Relaxed structures: Fm-3m SrSe(100) on I4/mmm Ca4P2O(001)

1 cell of SrSe(100) on 1 of Ca4P2O(001), with [01-1] along [010]; the film is strained by +1.4% and +1.4% in the plane and −0.2% along its normal. The learned potential PET-MAD placed the film on the substrate, for up to three pairs of terminations. DFT then relaxed up to 6 Å on each side of the interface, with the rest of the substrate held and the rest of the film rigid, and the same atoms of each slab alone.

The interface (12 Ca, 3 O, 6 P, 6 Se and 6 Sr atoms), relaxed in r2SCAN+rVV10:
33
Lattice="4.4829 0 0 0 4.4829 0 0 0 51.84" pbc="T T F"
Ca 0.003 0.005 6.726
P 2.236 2.239 7.175
Ca 4.48 2.241 9.239
Ca 2.239 4.482 9.236
O 4.482 4.481 9.196
P 2.241 2.241 11.296
Ca 0 0 11.855
Ca 2.241 2.241 14.159
P 0 0 14.718
Ca 2.241 0 16.759
Ca 0 2.241 16.759
O 2.241 2.241 16.759
P 0 0 18.8
Ca 2.241 2.241 19.36
Ca 0 0 21.663
P 2.241 2.241 22.222
O 0.001 0 24.261
Ca 0 2.241 24.262
Ca 2.242 4.482 24.259
P 2.242 2.242 26.324
Ca 0.004 4.482 26.783
Sr 2.245 2.241 29.505
Se 0.002 0 29.619
Sr 0.004 0 32.693
Se 2.245 2.241 32.659
Sr 2.246 2.24 35.783
Se 0.004 4.482 35.783
Se 2.246 2.24 38.902
Sr 0.004 4.482 38.902
Se 0.004 0.002 42.002
Sr 2.252 2.245 42.027
Sr 0.006 0.002 45.049
Se 2.246 2.244 45.13

The strained slab of Fm-3m SrSe(100) alone (6 Se and 6 Sr atoms), relaxed in r2SCAN+rVV10:
12
Lattice="4.4829 0 0 0 4.4829 0 0 0 28.8" pbc="T T F"
Se 0.006 4.482 6.614
Sr 2.249 2.24 6.694
Se 2.247 2.24 9.741
Sr 0.007 4.481 9.715
Sr 2.248 2.237 12.84
Se 0.006 4.479 12.84
Se 2.248 2.237 15.959
Sr 0.006 4.479 15.959
Sr 2.254 2.243 19.083
Se 0.006 4.482 19.058
Sr 0.007 4.482 22.105
Se 2.248 2.241 22.186
